Relaxed structures: P4/mbm Ta3B2(100) on Fm-3m Rb2Te(110)

5 cells of Ta3B2(100) on 2 of Rb2Te(110), with [010] along [1-10]; the film is strained by +3.5% and −2.7% in the plane and −0.2% along its normal. The learned potential PET-MAD placed the film on the substrate, for up to three pairs of terminations. DFT then relaxed up to 6 Å on each side of the interface, with the rest of the substrate held and the rest of the film rigid, and the same atoms of each slab alone.

The interface (40 B, 24 Rb, 60 Ta and 12 Te atoms), relaxed in r2SCAN+rVV10:
136
Lattice="6.0023 0 0 0 16.9769 0 0 0 43.2" pbc="T T F"
Rb 5.997 2.265 7.403
Rb 5.995 6.221 7.404
Rb 5.997 10.753 7.403
Rb 5.995 14.709 7.404
Te 2.992 4.243 7.533
Te 2.992 12.732 7.533
Te 5.994 -0.001 10.3
Te 5.994 8.488 10.3
Rb 2.998 2.107 10.426
Rb 2.999 6.378 10.423
Rb 2.998 10.596 10.426
Rb 2.999 14.866 10.423
Rb 0 2.122 13.378
Te 3.001 4.244 13.378
Rb 0 6.366 13.378
Rb 0 10.611 13.378
Te 3.001 12.733 13.378
Rb 0 14.855 13.378
Te 0 0 16.38
Rb 3.001 2.122 16.38
Rb 3.001 6.366 16.38
Te 0 8.489 16.38
Rb 3.001 10.611 16.38
Rb 3.001 14.855 16.38
Te 3.076 4.248 19.196
Rb 0.075 2.232 19.279
Rb 0.075 6.263 19.284
Te 2.951 12.737 19.343
Rb 5.945 10.602 19.526
Rb 5.944 14.869 19.529
Rb 3.146 2.515 22.332
Rb 3.142 5.997 22.33
Rb 2.774 10.532 22.311
Rb 2.772 14.953 22.31
Te 0.325 0.681 22.532
Te 0.322 7.835 22.53
Ta 5.52 2.539 24.72
Ta 5.52 5.98 24.72
Ta 5.475 9.386 24.735
Ta 5.475 16.11 24.736
Ta 5.47 12.748 24.765
B 4.001 0.855 25.216
B 4.016 4.259 25.164
B 4.001 7.664 25.216
B 3.989 11.059 25.225
B 3.989 14.437 25.225
Ta 1.591 0.835 25.49
Ta 1.571 4.259 25.544
Ta 1.591 7.683 25.49
Ta 1.561 11.078 25.565
Ta 1.561 14.418 25.565
B 5.297 0.856 26.407
B 5.279 4.26 26.396
B 5.297 7.663 26.407
B 5.276 11.054 26.429
B 5.276 14.441 26.429
Ta 3.456 2.562 26.766
Ta 3.456 5.957 26.766
Ta 3.445 9.354 26.786
Ta 3.452 12.748 26.813
Ta 3.445 16.141 26.786
Ta 0.502 2.56 27.626
Ta 0.502 5.959 27.626
Ta 0.498 9.352 27.64
Ta 0.491 12.748 27.648
Ta 0.498 16.143 27.64
B 2.181 0.867 28.043
B 2.181 7.652 28.043
B 2.184 4.26 28.05
B 2.174 11.047 28.067
B 2.174 14.449 28.067
Ta 4.543 0.868 28.747
Ta 4.547 4.259 28.738
Ta 4.543 7.651 28.747
Ta 4.54 11.045 28.755
Ta 4.54 14.45 28.755
B 0.891 0.865 29.38
B 0.89 4.259 29.379
B 0.891 7.654 29.38
B 0.888 11.047 29.394
B 0.888 14.448 29.394
Ta 2.603 2.562 29.828
Ta 2.603 5.958 29.828
Ta 2.603 9.353 29.828
Ta 2.603 12.748 29.828
Ta 2.603 16.144 29.828
Ta 5.605 2.561 30.726
Ta 5.605 5.956 30.726
Ta 5.605 9.352 30.726
Ta 5.605 12.747 30.726
Ta 5.605 16.142 30.726
B 3.889 0.863 31.161
B 3.889 4.258 31.161
B 3.889 7.654 31.161
B 3.889 11.049 31.161
B 3.889 14.444 31.161
Ta 1.548 0.863 31.796
Ta 1.548 4.258 31.796
Ta 1.548 7.654 31.796
Ta 1.548 11.049 31.796
Ta 1.548 14.444 31.796
B 5.198 0.864 32.479
B 5.198 4.26 32.479
B 5.198 7.655 32.479
B 5.198 11.051 32.479
B 5.198 14.446 32.479
Ta 3.493 2.561 32.923
Ta 3.493 5.956 32.923
Ta 3.493 9.351 32.923
Ta 3.493 12.747 32.923
Ta 3.493 16.142 32.923
Ta 0.481 2.561 33.752
Ta 0.481 5.956 33.752
Ta 0.481 9.352 33.752
Ta 0.481 12.747 33.752
Ta 0.481 16.142 33.752
B 2.269 0.863 34.154
B 2.269 4.258 34.154
B 2.269 7.653 34.154
B 2.269 11.049 34.154
B 2.269 14.444 34.154
Ta 4.565 0.86 35.034
Ta 4.565 4.255 35.034
Ta 4.565 7.651 35.034
Ta 4.565 11.046 35.034
Ta 4.565 14.441 35.034
B 0.957 0.863 35.344
B 0.957 4.259 35.344
B 0.957 7.654 35.344
B 0.957 11.049 35.344
B 0.957 14.445 35.344
Ta 2.429 2.56 35.802
Ta 2.429 5.956 35.802
Ta 2.429 9.351 35.802
Ta 2.429 12.746 35.802
Ta 2.429 16.142 35.802

The strained slab of P4/mbm Ta3B2(100) alone (40 B and 60 Ta atoms), relaxed in r2SCAN+rVV10:
100
Lattice="6.0023 0 0 0 16.9769 0 0 0 25.6" pbc="T T F"
Ta 5.458 2.563 7.268
Ta 5.458 5.958 7.268
Ta 5.458 9.353 7.268
Ta 5.458 12.749 7.268
Ta 5.458 16.144 7.268
B 4.014 0.865 7.73
B 4.014 4.26 7.73
B 4.014 7.656 7.73
B 4.014 11.051 7.73
B 4.014 14.447 7.73
Ta 1.595 0.865 8.033
Ta 1.595 4.26 8.033
Ta 1.595 7.656 8.033
Ta 1.595 11.051 8.033
Ta 1.595 14.446 8.033
B 5.309 0.865 8.932
B 5.309 4.26 8.932
B 5.309 7.656 8.932
B 5.309 11.051 8.932
B 5.309 14.446 8.932
Ta 3.455 2.563 9.313
Ta 3.455 5.958 9.313
Ta 3.455 9.353 9.313
Ta 3.455 12.749 9.313
Ta 3.455 16.144 9.313
Ta 0.508 2.563 10.154
Ta 0.508 5.958 10.154
Ta 0.508 9.353 10.154
Ta 0.508 12.749 10.154
Ta 0.508 16.144 10.154
B 2.183 0.865 10.58
B 2.183 4.26 10.58
B 2.183 7.656 10.58
B 2.183 11.051 10.58
B 2.183 14.447 10.58
Ta 4.548 0.865 11.27
Ta 4.548 4.26 11.27
Ta 4.548 7.656 11.27
Ta 4.548 11.051 11.27
Ta 4.548 14.447 11.27
B 0.892 0.865 11.908
B 0.892 4.26 11.908
B 0.892 7.656 11.908
B 0.892 11.051 11.908
B 0.892 14.446 11.908
Ta 2.609 2.563 12.352
Ta 2.609 5.959 12.352
Ta 2.609 9.354 12.352
Ta 2.609 12.749 12.352
Ta 2.609 16.145 12.352
Ta 5.611 2.562 13.249
Ta 5.611 5.957 13.249
Ta 5.611 9.353 13.249
Ta 5.611 12.748 13.249
Ta 5.611 16.143 13.249
B 3.895 0.864 13.684
B 3.895 4.259 13.684
B 3.895 7.655 13.684
B 3.895 11.05 13.684
B 3.895 14.445 13.684
Ta 1.554 0.864 14.32
Ta 1.554 4.259 14.32
Ta 1.554 7.655 14.32
Ta 1.554 11.05 14.32
Ta 1.554 14.445 14.32
B 5.204 0.865 15.002
B 5.204 4.261 15.002
B 5.204 7.656 15.002
B 5.204 11.052 15.002
B 5.204 14.447 15.002
Ta 3.498 2.562 15.446
Ta 3.498 5.957 15.446
Ta 3.498 9.352 15.446
Ta 3.498 12.748 15.446
Ta 3.498 16.143 15.446
Ta 0.486 2.562 16.275
Ta 0.486 5.957 16.275
Ta 0.486 9.353 16.275
Ta 0.486 12.748 16.275
Ta 0.486 16.143 16.275
B 2.274 0.864 16.678
B 2.274 4.259 16.678
B 2.274 7.654 16.678
B 2.274 11.05 16.678
B 2.274 14.445 16.678
Ta 4.571 0.861 17.557
Ta 4.571 4.256 17.557
Ta 4.571 7.652 17.557
Ta 4.571 11.047 17.557
Ta 4.571 14.442 17.557
B 0.963 0.864 17.867
B 0.963 4.26 17.867
B 0.963 7.655 17.867
B 0.963 11.05 17.867
B 0.963 14.446 17.867
Ta 2.435 2.561 18.326
Ta 2.435 5.957 18.326
Ta 2.435 9.352 18.326
Ta 2.435 12.748 18.326
Ta 2.435 16.143 18.326

The interface (40 B, 24 Rb, 60 Ta and 12 Te atoms), relaxed in r2SCAN+rVV10:
136
Lattice="6.0023 0 0 0 16.9769 0 0 0 43.2" pbc="T T F"
Rb 5.997 2.265 7.275
Rb 5.995 6.221 7.276
Rb 5.997 10.753 7.275
Rb 5.995 14.709 7.276
Te 2.992 4.243 7.404
Te 2.992 12.732 7.404
Te 5.994 -0.001 10.171
Te 5.994 8.488 10.171
Rb 2.998 2.107 10.298
Rb 2.999 6.378 10.294
Rb 2.998 10.596 10.298
Rb 2.999 14.866 10.294
Rb 0 2.122 13.25
Te 3.001 4.244 13.25
Rb 0 6.366 13.25
Rb 0 10.611 13.25
Te 3.001 12.733 13.25
Rb 0 14.855 13.25
Te 0 0 16.251
Rb 3.001 2.122 16.251
Rb 3.001 6.366 16.251
Te 0 8.489 16.251
Rb 3.001 10.611 16.251
Rb 3.001 14.855 16.251
Rb 5.954 2.265 19.045
Rb 5.954 6.217 19.041
Te 2.955 4.242 19.101
Te 3.029 12.73 19.281
Rb 0.018 14.873 19.349
Rb 0.019 10.585 19.352
Te 5.779 0.511 22.079
Te 5.781 7.965 22.078
Rb 2.825 2.378 22.209
Rb 2.825 6.097 22.21
Rb 3.028 10.572 22.356
Rb 3.027 14.88 22.357
Ta 5.914 2.262 24.581
Ta 5.913 6.215 24.581
Ta 5.931 9.2 24.596
Ta 5.931 16.253 24.596
Ta 5.991 12.727 24.692
B 3.785 2.556 25.477
B 3.785 5.92 25.478
B 3.796 9.354 25.506
B 3.79 12.726 25.465
B 3.796 16.099 25.506
Ta 1.944 4.238 25.701
Ta 1.967 11.03 25.745
Ta 1.967 14.423 25.745
Ta 2.032 0.834 25.753
Ta 2.032 7.642 25.753
Ta 5.022 4.238 26.6
Ta 5.005 11.041 26.643
Ta 5.005 14.412 26.643
Ta 5.013 0.836 26.662
Ta 5.013 7.64 26.663
B 0.721 2.538 26.963
B 0.721 5.938 26.963
B 0.715 9.334 26.999
B 0.714 12.726 27.002
B 0.716 16.119 26.999
Ta 3.028 2.566 27.703
Ta 3.028 5.91 27.704
Ta 3.03 9.345 27.724
Ta 3.023 12.726 27.712
Ta 3.03 16.108 27.724
B 5.403 2.553 28.376
B 5.403 5.923 28.376
B 5.408 9.337 28.4
B 5.392 12.726 28.393
B 5.408 16.116 28.4
Ta 1.127 0.846 28.813
Ta 1.117 4.238 28.805
Ta 1.127 7.63 28.813
Ta 1.119 11.034 28.819
Ta 1.119 14.418 28.819
Ta 4.122 0.846 29.704
Ta 4.126 4.238 29.701
Ta 4.122 7.63 29.704
Ta 4.123 11.029 29.708
Ta 4.123 14.424 29.708
B 2.405 2.539 30.127
B 2.405 5.935 30.127
B 2.405 9.33 30.127
B 2.405 12.726 30.127
B 2.405 16.121 30.127
Ta 0.056 2.54 30.79
Ta 0.056 5.936 30.79
Ta 0.056 9.331 30.79
Ta 0.056 12.726 30.79
Ta 0.056 16.122 30.79
B 3.713 2.542 31.437
B 3.713 5.938 31.437
B 3.713 9.333 31.437
B 3.713 12.728 31.437
B 3.713 16.124 31.437
Ta 1.977 0.844 31.882
Ta 1.977 4.239 31.882
Ta 1.977 7.634 31.882
Ta 1.977 11.03 31.882
Ta 1.977 14.425 31.882
Ta 5.015 0.842 32.76
Ta 5.015 4.238 32.76
Ta 5.015 7.633 32.76
Ta 5.015 11.028 32.76
Ta 5.015 14.424 32.76
B 0.716 2.54 33.239
B 0.716 5.935 33.239
B 0.716 9.331 33.239
B 0.716 12.726 33.239
B 0.716 16.121 33.239
Ta 3.071 2.54 33.813
Ta 3.071 5.935 33.813
Ta 3.071 9.331 33.813
Ta 3.071 12.726 33.813
Ta 3.071 16.121 33.813
B 5.38 2.536 34.51
B 5.38 5.931 34.51
B 5.38 9.327 34.51
B 5.38 12.722 34.51
B 5.38 16.118 34.51
Ta 1.1 0.842 35.005
Ta 1.1 4.237 35.005
Ta 1.1 7.633 35.005
Ta 1.1 11.028 35.005
Ta 1.1 14.424 35.005
Ta 4.061 0.842 35.794
Ta 4.061 4.238 35.794
Ta 4.061 7.633 35.794
Ta 4.061 11.029 35.794
Ta 4.061 14.424 35.794
B 2.503 2.541 35.984
B 2.503 5.936 35.984
B 2.503 9.332 35.984
B 2.503 12.727 35.984
B 2.503 16.122 35.984

The strained slab of P4/mbm Ta3B2(100) alone (40 B and 60 Ta atoms), relaxed in r2SCAN+rVV10:
100
Lattice="6.0023 0 0 0 16.9769 0 0 0 25.6" pbc="T T F"
Ta 5.899 2.542 7.139
Ta 5.898 5.934 7.139
Ta 5.899 9.33 7.139
Ta 5.899 12.728 7.139
Ta 5.899 16.119 7.139
B 3.765 2.54 7.956
B 3.765 5.936 7.956
B 3.765 9.331 7.956
B 3.765 12.726 7.956
B 3.765 16.122 7.956
Ta 1.986 0.842 8.163
Ta 1.987 4.238 8.164
Ta 1.987 7.633 8.163
Ta 1.987 11.029 8.163
Ta 1.988 14.424 8.164
Ta 4.99 0.842 9.104
Ta 4.99 4.238 9.104
Ta 4.99 7.633 9.104
Ta 4.99 11.028 9.104
Ta 4.99 14.424 9.104
B 0.701 2.54 9.441
B 0.701 5.935 9.441
B 0.701 9.331 9.44
B 0.701 12.726 9.441
B 0.701 16.121 9.441
Ta 3.002 2.54 10.174
Ta 3.002 5.936 10.174
Ta 3.002 9.331 10.174
Ta 3.002 12.726 10.174
Ta 3.002 16.122 10.174
B 5.383 2.54 10.861
B 5.383 5.936 10.862
B 5.383 9.331 10.861
B 5.383 12.726 10.862
B 5.383 16.122 10.862
Ta 1.099 0.842 11.266
Ta 1.099 4.238 11.266
Ta 1.099 7.633 11.266
Ta 1.099 11.028 11.266
Ta 1.099 14.424 11.266
Ta 4.101 0.843 12.164
Ta 4.101 4.238 12.164
Ta 4.101 7.633 12.164
Ta 4.101 11.029 12.164
Ta 4.101 14.424 12.164
B 2.383 2.539 12.586
B 2.383 5.935 12.586
B 2.383 9.33 12.586
B 2.383 12.725 12.586
B 2.383 16.121 12.586
Ta 0.034 2.54 13.25
Ta 0.034 5.935 13.25
Ta 0.034 9.331 13.25
Ta 0.034 12.726 13.25
Ta 0.034 16.122 13.25
B 3.691 2.542 13.897
B 3.691 5.937 13.897
B 3.691 9.333 13.897
B 3.691 12.728 13.897
B 3.691 16.123 13.897
Ta 1.956 0.843 14.342
Ta 1.956 4.239 14.342
Ta 1.956 7.634 14.342
Ta 1.956 11.03 14.342
Ta 1.956 14.425 14.342
Ta 4.993 0.842 15.22
Ta 4.993 4.237 15.22
Ta 4.993 7.633 15.22
Ta 4.993 11.028 15.22
Ta 4.993 14.424 15.22
B 0.694 2.539 15.698
B 0.694 5.935 15.698
B 0.694 9.33 15.698
B 0.694 12.726 15.698
B 0.694 16.121 15.698
Ta 3.049 2.54 16.273
Ta 3.049 5.935 16.273
Ta 3.049 9.33 16.273
Ta 3.049 12.726 16.273
Ta 3.049 16.121 16.273
B 5.358 2.536 16.97
B 5.358 5.931 16.97
B 5.358 9.327 16.97
B 5.358 12.722 16.97
B 5.358 16.117 16.97
Ta 1.078 0.842 17.464
Ta 1.078 4.237 17.464
Ta 1.078 7.633 17.464
Ta 1.078 11.028 17.464
Ta 1.078 14.423 17.464
Ta 4.039 0.842 18.254
Ta 4.039 4.238 18.254
Ta 4.039 7.633 18.254
Ta 4.039 11.028 18.254
Ta 4.039 14.424 18.254
B 2.481 2.541 18.444
B 2.481 5.936 18.444
B 2.481 9.332 18.444
B 2.481 12.727 18.444
B 2.481 16.122 18.444

The interface (40 B, 24 Rb, 60 Ta and 12 Te atoms), relaxed in r2SCAN+rVV10:
136
Lattice="6.0023 0 0 0 16.9769 0 0 0 43.2" pbc="T T F"
Rb 5.997 2.265 7.209
Rb 5.995 6.221 7.209
Rb 5.997 10.753 7.209
Rb 5.995 14.709 7.209
Te 2.992 4.243 7.338
Te 2.992 12.732 7.338
Te 5.994 -0.001 10.105
Te 5.994 8.488 10.105
Rb 2.998 2.107 10.232
Rb 2.999 6.378 10.228
Rb 2.998 10.596 10.232
Rb 2.999 14.866 10.228
Rb 0 2.122 13.184
Te 3.001 4.244 13.184
Rb 0 6.366 13.184
Rb 0 10.611 13.184
Te 3.001 12.733 13.184
Rb 0 14.855 13.184
Te 0 0 16.185
Rb 3.001 2.122 16.185
Rb 3.001 6.366 16.185
Te 0 8.489 16.185
Rb 3.001 10.611 16.185
Rb 3.001 14.855 16.185
Te 2.973 4.231 18.995
Rb 5.973 2.183 19.149
Rb 5.974 6.277 19.132
Te 3.031 12.719 19.171
Rb 0.027 10.576 19.312
Rb 0.03 14.866 19.316
Rb 2.932 2.384 22.077
Rb 2.926 6.038 22.08
Rb 3.071 10.338 22.063
Rb 3.078 15.056 22.07
Te 5.878 0.522 22.395
Te 5.872 7.89 22.392
B 1.723 4.198 24.636
B 1.916 0.789 24.735
B 1.916 7.606 24.737
B 1.773 11.008 24.69
B 1.772 14.363 24.69
Ta 0.186 2.494 24.857
Ta 0.185 5.902 24.858
Ta 0.216 9.347 24.86
Ta 0.225 12.686 24.917
Ta 0.214 16.026 24.861
Ta 3.171 2.476 25.706
Ta 3.171 5.918 25.706
Ta 3.187 9.278 25.715
Ta 3.193 12.685 25.7
Ta 3.187 16.094 25.715
B 4.916 0.804 26.172
B 4.931 4.197 26.154
B 4.916 7.589 26.173
B 4.934 10.981 26.171
B 4.934 14.39 26.171
Ta 1.207 0.796 26.865
Ta 1.236 4.197 26.865
Ta 1.207 7.599 26.866
Ta 1.24 10.998 26.893
Ta 1.24 14.374 26.893
B 3.582 4.197 27.423
B 3.588 10.989 27.433
B 3.588 14.382 27.433
B 3.585 0.801 27.45
B 3.585 7.593 27.45
Ta 5.282 2.504 27.919
Ta 5.282 5.889 27.92
Ta 5.285 9.291 27.928
Ta 5.284 12.685 27.925
Ta 5.285 16.079 27.928
Ta 2.323 2.499 28.811
Ta 2.323 5.896 28.811
Ta 2.323 9.29 28.812
Ta 2.332 12.686 28.824
Ta 2.324 16.082 28.812
B 0.588 4.197 29.25
B 0.587 0.803 29.254
B 0.587 7.591 29.254
B 0.587 10.987 29.26
B 0.587 14.384 29.26
Ta 4.236 0.8 29.912
Ta 4.236 4.196 29.912
Ta 4.236 7.591 29.912
Ta 4.236 10.986 29.912
Ta 4.236 14.382 29.912
B 1.887 0.805 30.578
B 1.887 4.201 30.578
B 1.887 7.596 30.578
B 1.887 10.992 30.578
B 1.887 14.387 30.578
Ta 0.17 2.499 30.991
Ta 0.17 5.895 30.991
Ta 0.17 9.29 30.991
Ta 0.17 12.686 30.991
Ta 0.17 16.081 30.991
Ta 3.172 2.5 31.893
Ta 3.172 5.895 31.893
Ta 3.172 9.29 31.893
Ta 3.172 12.686 31.893
Ta 3.172 16.081 31.893
B 4.883 0.801 32.304
B 4.883 4.196 32.304
B 4.883 7.592 32.304
B 4.883 10.987 32.304
B 4.883 14.383 32.304
Ta 1.251 0.8 32.981
Ta 1.251 4.195 32.981
Ta 1.251 7.591 32.981
Ta 1.251 10.986 32.981
Ta 1.251 14.382 32.981
B 3.562 0.8 33.688
B 3.562 4.195 33.688
B 3.562 7.59 33.688
B 3.562 10.986 33.688
B 3.562 14.381 33.688
Ta 5.266 2.496 34.06
Ta 5.266 5.892 34.06
Ta 5.266 9.287 34.06
Ta 5.266 12.682 34.06
Ta 5.266 16.078 34.06
Ta 2.283 2.499 34.953
Ta 2.283 5.894 34.953
Ta 2.283 9.29 34.953
Ta 2.283 12.685 34.953
Ta 2.283 16.081 34.953
B 0.498 0.799 35.182
B 0.498 4.194 35.182
B 0.498 7.59 35.182
B 0.498 10.985 35.182
B 0.498 14.38 35.182
Ta 4.36 0.8 36.001
Ta 4.36 4.195 36.001
Ta 4.36 7.59 36.001
Ta 4.36 10.986 36.001
Ta 4.36 14.381 36.001

The strained slab of P4/mbm Ta3B2(100) alone (40 B and 60 Ta atoms), relaxed in r2SCAN+rVV10:
100
Lattice="6.0023 0 0 0 16.9769 0 0 0 25.6" pbc="T T F"
B 1.81 0.8 7.117
B 1.81 4.195 7.117
B 1.81 7.591 7.117
B 1.81 10.986 7.117
B 1.81 14.381 7.117
Ta 0.269 2.498 7.355
Ta 0.269 5.893 7.355
Ta 0.269 9.289 7.355
Ta 0.269 12.684 7.355
Ta 0.269 16.079 7.355
Ta 3.216 2.498 8.128
Ta 3.216 5.893 8.128
Ta 3.216 9.288 8.128
Ta 3.216 12.684 8.128
Ta 3.216 16.079 8.128
B 4.942 0.8 8.61
B 4.942 4.195 8.61
B 4.942 7.59 8.61
B 4.942 10.986 8.61
B 4.942 14.381 8.61
Ta 1.258 0.8 9.32
Ta 1.258 4.195 9.32
Ta 1.258 7.591 9.32
Ta 1.258 10.986 9.32
Ta 1.258 14.382 9.32
B 3.606 0.8 9.872
B 3.606 4.195 9.872
B 3.606 7.591 9.872
B 3.606 10.986 9.872
B 3.606 14.381 9.872
Ta 5.298 2.497 10.367
Ta 5.298 5.893 10.367
Ta 5.298 9.288 10.367
Ta 5.298 12.683 10.367
Ta 5.298 16.079 10.367
Ta 2.341 2.498 11.259
Ta 2.341 5.893 11.259
Ta 2.341 9.289 11.259
Ta 2.341 12.684 11.259
Ta 2.341 16.079 11.259
B 0.601 0.8 11.696
B 0.601 4.195 11.696
B 0.601 7.591 11.696
B 0.601 10.986 11.696
B 0.601 14.381 11.696
Ta 4.25 0.798 12.354
Ta 4.25 4.194 12.354
Ta 4.25 7.589 12.354
Ta 4.25 10.985 12.354
Ta 4.25 14.38 12.354
B 1.901 0.804 13.02
B 1.901 4.199 13.02
B 1.901 7.595 13.02
B 1.901 10.99 13.02
B 1.901 14.385 13.02
Ta 0.184 2.498 13.433
Ta 0.184 5.893 13.433
Ta 0.184 9.288 13.433
Ta 0.184 12.684 13.433
Ta 0.184 16.079 13.433
Ta 3.185 2.498 14.335
Ta 3.185 5.893 14.335
Ta 3.185 9.289 14.335
Ta 3.185 12.684 14.335
Ta 3.185 16.079 14.335
B 4.896 0.799 14.745
B 4.896 4.195 14.745
B 4.896 7.59 14.745
B 4.896 10.985 14.745
B 4.896 14.381 14.745
Ta 1.264 0.798 15.422
Ta 1.264 4.194 15.422
Ta 1.264 7.589 15.422
Ta 1.264 10.984 15.422
Ta 1.264 14.38 15.422
B 3.576 0.798 16.13
B 3.576 4.193 16.13
B 3.576 7.589 16.13
B 3.576 10.984 16.13
B 3.576 14.38 16.13
Ta 5.28 2.494 16.502
Ta 5.28 5.89 16.502
Ta 5.28 9.285 16.502
Ta 5.28 12.681 16.502
Ta 5.28 16.076 16.502
Ta 2.296 2.497 17.394
Ta 2.296 5.893 17.394
Ta 2.296 9.288 17.394
Ta 2.296 12.683 17.394
Ta 2.296 16.079 17.394
B 0.512 0.797 17.624
B 0.512 4.192 17.624
B 0.512 7.588 17.624
B 0.512 10.983 17.624
B 0.512 14.379 17.624
Ta 4.373 0.798 18.443
Ta 4.373 4.193 18.443
Ta 4.373 7.589 18.443
Ta 4.373 10.984 18.443
Ta 4.373 14.379 18.443
